Relaxed structures: amorphous Hf43Y37La15Al5 oxide

A learned potential made each cell by melting and quenching, and DFT then relaxed it at 0 K.

A cell of the glass, with its volume free (Al2Hf16La6O65Y14), relaxed in r2SCAN+rVV10:
103
Lattice="11.1797 0 0 0 11.1797 0 0 0 11.1797" pbc="T T T"
O 10.47 2.386 0.208
O 10.597 6.089 0.277
O 7.119 9.227 0.324
Y 9.097 7.824 0.503
La 1.74 9.571 0.49
O 7.357 6.449 0.565
Hf 5.734 7.717 0.676
O 5.416 0.738 1.003
O 2.863 2.598 0.985
Y 9.813 0.217 1.054
Y 6.758 2.665 1.245
Y 9.741 4.341 1.397
O 0.967 0.56 1.543
Y 1.816 6.097 1.526
O 5.239 4.17 1.727
O 4.029 6.815 1.769
Hf 3.763 1.18 2.103
O 8.052 0.919 2.176
O 3.279 10.455 2.226
O 1.326 7.961 2.31
O 0.31 4.913 2.631
O 6.094 8.242 2.576
O 8.265 3.578 2.754
O 9.156 7.465 2.762
O 10.29 10.544 3.099
La 6.406 10.607 3.063
Hf 4.931 5.56 3.165
O 11.106 2.339 3.285
O 2.828 4.984 3.381
Al 7.515 7.521 3.404
O 5.183 1.603 3.499
Hf 0.765 0.431 3.611
Y 3.262 8.551 3.583
O 6.875 5.946 3.728
O 2.563 1.897 3.8
Y 9.042 1.949 3.922
Hf 1.306 3.688 4.073
Y 10.997 6.936 4.063
O 7.509 8.795 4.62
O 4.499 7.069 4.706
O 4.728 9.964 4.745
O 1.969 10.42 4.727
O 5.037 4.404 4.826
O 1.821 7.597 4.985
O 7.733 0.451 5.072
Hf 4.329 2.532 5.119
O 0.581 5.205 5.177
Y 9.291 9.907 5.169
O 10.622 0.566 5.26
Al 3.453 10.781 5.619
La 7.183 4.781 5.685
O 9.349 5.872 5.713
Y 2.963 5.911 5.75
O 10.477 8.227 5.767
O 2.796 3.68 5.872
O 0.499 2.86 5.987
O 8.879 3 5.964
O 3.897 1.08 6.404
O 5.978 2.611 6.443
La 5.856 8.573 6.502
Hf 10.465 4.411 6.653
Hf 7.624 1.412 6.836
Y 1.291 8.603 6.899
O 3.177 9.823 7.04
Hf 11.069 1.22 7.088
O 7.142 6.587 7.219
O 8.458 9.232 7.219
Hf 9.171 7.301 7.312
O 1.061 5.136 7.619
O 3.207 7.105 7.572
O 0.388 10.519 7.744
O 1.758 1.506 7.85
Hf 2.071 3.446 7.841
O 9.254 0.754 7.875
O 6.467 0.468 8.175
O 9.592 5.387 8.281
O 10.967 7.84 8.325
O 7.515 2.923 8.431
O 10.635 2.881 8.365
O 3.982 3.702 8.38
Hf 5.382 2.225 8.56
Hf 2.615 11.028 8.575
O 5.332 8.913 8.702
Y 9.698 9.877 9.004
O 4.182 0.753 9.4
Hf 3.759 7.783 9.363
O 2.24 9.168 9.376
Y 0.338 6.079 9.481
O 8.68 7.656 9.451
Hf 9.076 2.347 9.614
La 7.405 5.584 9.576
O 1.708 3.652 9.951
O 1.451 0.366 10.209
O 5.13 6.427 10.191
Y 5.888 10.531 10.203
O 8.631 0.542 10.356
O 5.706 3.008 10.359
O 2.305 6.573 10.544
La 3.963 4.405 10.831
O 8.302 3.694 10.942
Hf 1.249 2.045 11.139
O 4.325 9.004 11.101
O 10.434 9.561 11.15

A cell of the glass, with its volume free (Al2Hf16La5O62Y13), relaxed in r2SCAN+rVV10:
98
Lattice="11.0069 0 0 0 11.0069 0 0 0 11.0069" pbc="T T T"
O 9.783 1.911 0.111
O 2.534 3.699 0.158
O 0.186 7.096 0.189
O 10.922 4.334 0.266
O 7.794 8.548 0.275
O 5.362 10.214 0.396
O 8.686 5.872 0.475
La 4.289 7.834 0.587
Hf 10.317 11 0.612
La 5.365 2.625 0.811
O 0.993 1.105 0.915
Hf 7.254 10.323 1.238
O 0.685 9.442 1.256
La 9.072 3.598 1.625
O 6.095 6.417 1.558
Hf 7.867 7.31 1.786
O 2.406 6.785 2.133
La 1.76 4.425 2.181
Hf 0.5 7.617 2.16
O 9.126 10.509 2.183
O 6.618 0.911 2.288
O 3.811 1.113 2.341
Y 1.954 -0.001 2.447
O 6.954 3.552 2.508
O 4.245 4.062 2.562
O 6.764 8.884 2.742
O 3.346 9.102 2.813
O 10.717 5.68 2.92
O 9.575 8.023 2.93
Hf 5.883 5.122 3.117
Y 5.041 10.423 3.162
O 1.626 2.352 3.652
O 7.773 6.198 3.692
O 0.247 -0.001 3.779
O 9.381 2.439 3.917
Hf 2.943 7.424 4.114
O 1.033 8.079 4.074
Hf 9.617 9.901 4.072
Y 7.203 1.961 4.189
Y 3.808 2.592 4.156
O 4.941 6.628 4.206
O 2.354 5.387 4.352
Hf 9.691 6.448 4.527
O 7.881 10.718 4.615
O 5.119 0.959 4.69
Hf 0.086 1.81 4.819
O 5.799 3.832 4.882
Y 6.729 8.011 5.218
O 4.847 9.294 5.164
O 9.216 8.272 5.466
O 0.213 3.612 5.871
O 9.937 0.192 5.952
O 3.241 3.564 6.128
Y 4.817 5.375 6.105
O 0.119 6.323 6.134
Hf 1.67 5.08 6.207
O 8.727 5.789 6.249
O 2.993 6.738 6.402
Hf 5.419 10.776 6.371
Al 8.227 0.021 6.471
O 1.205 1.102 6.454
O 6.976 1.316 6.455
O 7.116 9.663 6.796
O 5.835 7.075 6.892
O 4.142 1.092 7.202
Y 9.693 4.133 7.411
Hf 9.786 7.435 7.392
Hf 2.503 2.2 7.548
O 0.113 8.924 7.805
Hf 10.889 0.158 7.911
Y 5.768 2.662 7.852
O 8.782 0.08 8.187
O 1.786 4.06 8.244
O 4.996 4.776 8.184
Y 4.133 7.815 8.157
O 4.973 9.842 8.164
O 7.807 3.453 8.28
O 10.271 2.161 8.526
O 8.295 7.721 8.582
O 10.139 5.809 8.821
O 1.735 0.893 8.938
O 3.877 2.532 9.227
Y 7.155 9.428 9.153
O 6.294 1.175 9.355
Y 4.076 0.157 9.598
Hf 8.333 1.797 9.591
La 6.915 5.68 9.613
Hf 3.462 4.638 9.652
O 2.918 6.602 9.669
O 5.647 7.628 9.729
O 10.81 10.391 9.834
Y 1.051 8.601 9.888
O 3.053 9.258 9.984
Y 0.805 2.559 10.285
Al 10.245 5.785 10.596
O 8.283 11.004 10.695
O 5.082 4.759 10.798
O 7.509 3.151 10.896

A cell of the glass, with its volume free (Al2Hf16La6O65Y14), relaxed in r2SCAN+rVV10:
103
Lattice="11.273 0 0 0 11.273 0 0 0 11.273" pbc="T T T"
O 7.27 5.269 0.036
O 2.051 6.765 0.076
O 4.743 10.363 0.132
O 10.215 2.413 0.348
Y 3.796 8.175 0.682
O 5.229 2.412 0.753
O 9.642 8.108 0.768
O 1.349 1.165 0.95
O 1.985 9.573 0.968
Hf 5.627 4.528 1.064
O 7.638 10.322 1.102
O 2.012 4.091 1.191
Hf 3.165 2.34 1.277
Y 0.526 7.751 1.315
O 10.757 10.772 1.431
O 4.53 6.12 1.468
Y 8.8 6.237 1.561
Y 5.849 0.162 1.7
O 8.856 4.04 1.781
O 10.868 5.909 2.14
O 3.428 0.642 2.297
La 11.13 3.635 2.268
Hf 1.406 10.87 2.391
O 4.89 8.836 2.46
O 4.113 3.624 2.62
O 6.739 5.096 2.685
Hf 2.882 5.412 2.718
La 9.109 9.753 2.788
O 2.169 7.267 2.927
O 7.047 1.782 3.005
O 8.21 7.517 3.277
O 0.203 9.103 3.258
Y 5.945 7.111 3.371
Hf 7.85 3.573 3.5
O 9.678 2.686 3.751
Al 4.425 9.709 3.912
O 5.899 10.76 3.88
O 0.55 0.746 3.982
O 2.648 9.958 4.003
O 4.314 5.797 4.14
O 1.864 4.427 4.156
O 8.785 0.046 4.611
Hf 1.319 8.073 4.632
Hf 6.913 0.936 4.891
Y 3.729 3.145 4.864
Hf 10.205 1.416 5.125
O 8.51 4.613 5.12
O 4.798 8.495 5.131
O 6.184 2.951 5.193
O 11.219 6.769 5.182
Y 8.94 6.765 5.311
O 4.124 0.915 5.402
Y 1.96 0.106 5.601
O 6.604 6.81 5.554
Hf 4.57 6.518 6.04
O 2.545 6.897 6.046
O 2.068 2.425 6.124
O 8.404 1.939 6.279
O 10.867 3.131 6.332
O 8.69 8.693 6.31
O 1.085 9.348 6.277
Y 0.992 5.024 6.391
O 4.436 4.559 6.542
O 6.496 11.266 6.641
O 11.174 0.527 6.704
Y 6.484 8.925 6.665
Al 5.953 3.715 6.799
Hf 9.042 3.808 7.009
Hf 4.565 0.518 7.319
O 9.966 5.626 7.29
La 10.204 9.848 7.499
O 4.501 9.816 7.626
O 2.571 0.515 7.847
Hf 0.977 2.002 7.801
O 5.405 2.401 7.838
O 7.184 4.509 7.766
O 5.166 7.275 7.875
La 2.223 8.18 8.068
O 1.129 6.216 8.442
O 1.426 3.74 8.479
La 7.781 0.938 8.569
O 9.413 2.802 8.724
O 7.158 9.736 8.759
Hf 10.393 6.579 9.011
O 11.116 8.471 9.005
O 5.145 0.464 9.356
Y 6.436 6.187 9.38
O 8.48 7.099 9.372
O 0.605 0.806 9.501
Hf 5.269 9.588 9.584
Hf 5.131 2.56 9.913
O 3.347 8.922 9.852
O 9.366 10.946 9.865
O 7.114 2.363 10.22
O 4.957 4.554 10.284
Y 1.628 4.902 10.315
La 2.627 11.193 10.377
O 3.19 2.246 10.506
O 10.615 5.26 10.492
Y 8.269 9.075 10.639
Y 8.829 3.696 10.67
O 6.018 8.017 10.656
Hf 10.696 0.654 11.095

A cell of the glass, with its volume free (AlHf16La5O62Y14), relaxed in r2SCAN+rVV10:
98
Lattice="10.9632 0 0 0 10.9632 0 0 0 10.9632" pbc="T T T"
O 7.05 1.293 0.048
O 4.207 5.673 0.005
O 0.226 3.49 0.136
O 7.659 8.845 0.125
La 9.47 1.74 0.33
O 1.977 10.434 0.814
Hf 5.369 4.254 0.955
O 4.661 10.894 1.038
O 10.22 10.444 1.129
O 2.503 2.27 1.44
O 4.423 7.981 1.371
Hf 8.564 5.514 1.54
O 1.158 5.709 1.506
O 9.601 7.509 1.639
O 8.56 3.568 1.664
O 6.558 5.928 1.657
Hf 3.054 6.404 1.663
Hf 8.73 9.282 1.768
Hf 6.335 0.67 1.898
Hf 1.183 3.623 1.869
Hf 3.328 9.635 1.973
O 5.666 2.578 2.054
O 3.683 4.476 2.21
O 8.245 0.695 2.63
O 10.84 2.301 2.607
O 1.999 8.088 2.57
O 6.871 9.446 2.755
Y 3.819 2.245 3.213
Y 5.827 7.543 3.232
La 0.464 10.907 3.268
O 2.923 0.096 3.383
O 9.346 5.653 3.412
Y 10.865 7.333 3.454
O 3.837 6.492 3.571
Y 8.866 2.599 3.708
O 9.567 9.29 3.715
O 5.475 0.715 3.878
O 1.934 3.475 3.896
O 4.229 8.958 3.971
O 7.359 4.037 4.348
O 1.478 6.19 4.676
Hf 3.234 4.926 4.82
Y 7.746 10.366 4.786
O 1.04 8.958 4.864
O 10.353 1.239 4.974
O 4.512 3.463 4.958
Hf 2.744 7.862 4.964
O 6.965 7.047 5.068
Hf 4.156 10.72 5.115
Hf 8.323 5.544 5.232
Hf 0.782 2.631 5.397
O 2.126 1.043 5.541
O 7.772 1.466 5.53
O 10.277 4.103 5.508
O 9.948 6.862 5.81
Y 6.329 2.948 6.005
O 5.933 9.925 6.024
O 4.008 6.354 6.069
O 2.014 4.262 6.448
O 3.462 9.17 6.438
Hf 0.467 5.627 6.513
O 4.278 1.088 6.696
Y 10.714 8.835 6.681
O 8.768 9.865 6.801
O 7.565 4.578 6.859
Y 5.766 7.722 6.947
O 1.522 7.333 7.161
O 0.532 2.108 7.356
La 9.229 1.249 7.483
Hf 2.288 0.9 7.592
O 1.162 10.118 7.864
Y 5.572 0.074 8.031
O 6.636 2.035 8.252
O 10.627 5.126 8.285
Hf 2.7 8.582 8.353
O 7.25 6.878 8.492
O 4.207 7.275 8.601
O 2.733 2.561 8.699
La 3.747 4.744 8.676
O 6.133 9.166 8.705
Y 8.393 4.95 8.861
O 3.497 10.622 8.91
O 10.341 8.178 8.957
Y 8.353 8.989 8.989
O 9.499 2.882 9.144
Hf 0.663 3.248 9.162
O 9.35 10.911 9.422
O 1.821 4.958 9.525
O 0.972 1.213 9.834
Al 6.417 2.525 9.925
O 1.837 8.154 10.099
Y 0.299 6.483 10.152
Y 0.404 10.049 10.156
O 6.825 4.219 10.319
O 4.735 2.866 10.427
La 5.799 7.533 10.419
Y 3.106 1.164 10.69
O 9.258 5.784 10.684

A cell of the glass, with its volume free (Al2Hf16La6O65Y14), relaxed in r2SCAN+rVV10:
103
Lattice="11.1913 0 0 0 11.1913 0 0 0 11.1913" pbc="T T T"
O 8.605 6.32 0.139
O 1.235 4.816 0.172
O 6.178 7.449 0.207
O 11.068 7.533 0.18
O 3.323 9.273 0.48
Hf 5.51 0.751 0.644
Hf 3.345 5.247 0.843
O 7.441 1.792 0.975
Y 10.405 5.494 0.972
O 8.594 9.117 1.224
Hf 7.053 5.698 1.268
Y 8.936 0.278 1.639
Hf 1.154 2.904 1.6
Hf 6.651 8.839 1.623
O 5.125 5.354 1.828
O 1.195 10.239 1.811
O 4.967 2.106 2.037
Y 10.713 8.735 2.043
O 10.709 1.646 2.152
O 2.702 6.826 2.157
O 2.702 4.021 2.3
Hf 2.909 8.863 2.337
O 6.529 10.789 2.317
O 7.958 4.237 2.425
O 0.013 4.261 2.69
O 7.227 7.148 2.793
O 4.963 8.613 2.813
O 10.256 6.764 2.88
O 1.992 1.678 2.956
Hf 6.669 2.622 2.968
Hf 0.593 0.354 3.441
O 9.979 10.451 3.355
O 8.196 1.536 3.63
O 1.196 8.486 3.691
O 3.221 10.367 3.666
Y 3.656 2.751 3.875
Y 9.718 3.175 3.866
La 1.26 5.991 3.997
La 5.051 6.314 4.044
O 5.894 3.911 4.332
Y 5.301 10.447 4.374
Y 8.749 6.748 4.485
O 5.483 1.408 4.564
O 10.615 1.539 4.941
O 3.307 4.807 4.895
O 3.499 7.762 5.079
Hf 2.171 9.38 5.216
O 1.229 11.097 5.342
Y 8.89 11.14 5.281
O 9.064 4.721 5.373
O 8.947 8.761 5.63
O 10.766 6.836 5.762
O 6.676 6.972 5.781
O 2.898 2.131 5.925
O 0.836 4.476 5.96
O 6.733 10.045 6.196
O 3.855 10.23 6.237
Y 6.073 2.803 6.288
O 7.888 1.536 6.546
Al 3.513 0.677 6.816
Hf 2.776 4.37 6.816
Y 0.718 1.532 6.876
Hf 10.411 5.167 6.893
O 1.403 8.495 6.862
Hf 10.556 8.547 6.997
O 10.254 10.655 7.006
Hf 7.409 8.299 7.05
Y 3.845 8.09 7.24
O 4.993 1.285 7.518
O 10.215 3.157 7.589
O 4.64 3.911 7.554
Al 8.647 2.461 7.787
O 3.096 6.115 7.792
O 9.047 7.228 7.81
O 2.474 0.58 8.205
O 1.932 3.233 8.235
O 7.44 3.588 8.386
O 5.742 8.081 8.46
La 6.465 11.133 8.557
O 0.016 5.536 8.711
O 8.22 9.607 8.73
O 0.064 1.132 8.996
O 10.907 8.962 8.999
La 5.411 5.345 9.146
O 3.133 8.939 9.101
Hf 9.908 10.921 9.086
O 8.508 1.283 9.164
Y 3.681 2.256 9.378
Y 0.271 3.373 9.643
La 1.465 7.078 9.594
O 5.967 1.727 10.103
Y 9.157 8.126 10.301
Hf 4.637 8.509 10.378
Hf 7.759 2.918 10.452
O 3.983 4.114 10.476
La 1.726 10.899 10.532
O 3.715 6.717 10.57
O 3.775 0.651 10.909
O 9.62 3.552 10.912
O 6.677 4.48 10.885
O 1.544 2.101 11.013
O 5.983 10.042 10.991
O 10.13 10.624 11.038

A cell of the glass, with its volume free (Al2Hf16La6O65Y14), relaxed in r2SCAN+rVV10:
103
Lattice="11.3524 0 0 0 11.3524 0 0 0 11.3524" pbc="T T T"
O 10.122 2.531 0.051
O 7.013 7.795 0.268
O 1.077 0.987 0.507
La 10.968 4.866 0.483
O 6.684 5.35 0.59
Y 2.748 2.669 0.695
O 3.908 4.484 0.732
O 9.845 7.931 0.863
O 7.207 2.294 0.956
O 3.988 7.423 1.175
O 1.303 6.873 1.259
O 3.985 10.544 1.408
O 9.491 0.165 1.645
Hf 1.958 10.848 1.563
Hf 10.821 1.698 1.782
O 0.59 9.338 1.818
O 0.844 3.348 1.963
Y 8.153 6.792 1.955
O 9.538 5.018 2.24
Y 5.063 5.436 2.285
Hf 9.91 9.542 2.313
O 3.025 1.309 2.53
O 7.876 9.365 2.487
Hf 2.407 7.875 2.609
O 6.186 0.264 3.038
O 0.506 0.655 3.17
La 7.336 2.282 3.195
O 9.803 2.544 3.422
O 6.616 6.584 3.404
O 2.596 9.873 3.447
Hf 4.277 11.258 3.405
O 9.572 7.682 3.463
O 5.608 3.705 3.644
O 3.52 6.51 3.625
Al 9.949 4.333 3.794
Y 1.706 2.566 3.948
O 10.351 10.122 4.117
Hf 7.222 10.19 4.127
O 1.206 7.572 4.152
O 5.225 9.685 4.536
O 0.106 4.382 4.722
O 8.212 0.413 4.836
Hf 10.337 0.72 4.908
O 2.936 4.013 4.914
O 8.882 5.094 5.001
La 5.23 7.19 5.051
O 4.228 0.903 5.233
Hf 9.07 7.109 5.247
Y 1.827 5.832 5.3
Y 0.706 9.298 5.349
O 0.533 1.886 5.546
O 7.651 8.66 5.512
Y 4.771 3.259 5.691
O 9.478 2.152 6.213
O 10.706 7.648 6.237
O 10.75 10.855 6.45
Hf 10.951 3.444 6.589
Y 4.402 10.349 6.554
O 5.637 5.42 6.716
O 3.278 6.676 6.663
O 6.74 2.897 6.814
O 2.346 9.635 6.905
O 8.053 6.729 7.11
O 5.223 8.374 7.075
O 0.942 5.085 7.302
O 6.656 10.693 7.307
Y 8.017 1.184 7.445
Hf 7.477 4.725 7.423
O 3.59 2.87 7.626
Hf 7.172 8.672 7.562
O 9.494 4.408 7.777
O 0.666 2.658 8.064
Hf 4.528 6.657 8.172
La 10.473 6.571 8.375
Hf 2.189 3.969 8.463
Y 10.602 10.308 8.496
O 8.871 8.907 8.634
La 4.87 1.289 8.779
O 4.159 10.468 8.925
Hf 2.32 9.597 8.974
O 9.566 0.806 9.083
O 0.516 8.566 9.097
O 1.184 11.237 9.102
O 3.648 5.185 9.237
O 6.314 7.515 9.184
O 6.787 4.891 9.288
O 6.972 1.876 9.475
O 3.495 7.834 9.562
Y 0.177 1.668 9.865
O 8.861 6.612 10.187
O 0.558 6.397 10.333
O 1.536 3.602 10.387
Al 7.104 6.318 10.409
O 4.32 2.065 10.716
Hf 8.554 8.758 10.656
O 7.264 10.3 10.683
O 10.266 9.877 10.813
Y 6.054 3.467 10.944
Y 8.304 0.877 11.015
Y 2.848 6.205 11.05
Hf 0.354 8.347 11.244
La 5.066 9.18 11.173
O 2.063 9.542 11.171
